Relaxed crystal structures

SbTe2Se6 (C2/m), relaxed in r2SCAN+rVV10:
{"group": "C2/m", "cell": {"a": 16.924, "b": 3.878, "c": 7.674, "beta": 102.02}, "sites": [["Sb", "2a", 0, 0, 0], ["Te", "4i", 0.3335, 0, 0.6676], ["Se", "4i", 0.1696, 0, 0.0714], ["Se", "4i", 0.1643, 0, 0.598], ["Se", "4i", 0.496, 0, 0.2605]]}

In3Te2Se2 (R-3m), relaxed in PBEsol:
{"group": "R-3m", "cell": {"a": 4.138, "c": 38.826}, "sites": [["In", "3a", 0, 0, 0], ["In", "6c", 0, 0, 0.4216], ["Se", "6c", 0, 0, 0.2926], ["Te", "6c", 0, 0, 0.1275]]}

Ni6SnTeSe (I4mm), relaxed in r2SCAN+rVV10:
{"group": "I4mm", "cell": {"a": 3.718, "c": 18.472}, "sites": [["Ni", "2a", 0, 0, 0], ["Ni", "2a", 0, 0, 0.2979], ["Ni", "4b", 0, 0.5, 0.0981], ["Ni", "4b", 0, 0.5, 0.401], ["Sn", "2a", 0, 0, 0.4985], ["Te", "2a", 0, 0, 0.8071], ["Se", "2a", 0, 0, 0.1726]]}

Rb3NbTe2Se2 (Fmm2), relaxed in r2SCAN+rVV10:
{"group": "Fmm2", "cell": {"a": 11.036, "b": 12.873, "c": 8.757}, "sites": [["Rb", "4a", 0, 0, 0], ["Rb", "8b", 0.25, 0.25, 0.094], ["Nb", "4a", 0, 0, 0.5136], ["Te", "8c", 0, 0.1721, 0.3461], ["Se", "8d", 0.175, 0, 0.6728]]}

Rb3NbTe2Se2 (Pnma), relaxed in r2SCAN+rVV10:
{"group": "Pnma", "cell": {"a": 10.346, "b": 11.857, "c": 9.976}, "sites": [["Rb", "8d", 0.9516, 0.0539, 0.2013], ["Rb", "4c", 0.1486, 0.25, 0.6023], ["Nb", "4c", 0.2078, 0.25, 0.0225], ["Se", "4c", 0.1963, 0.25, 0.2613], ["Se", "4c", 0.9946, 0.25, 0.9273], ["Te", "8d", 0.3317, 0.0688, 0.946]]}
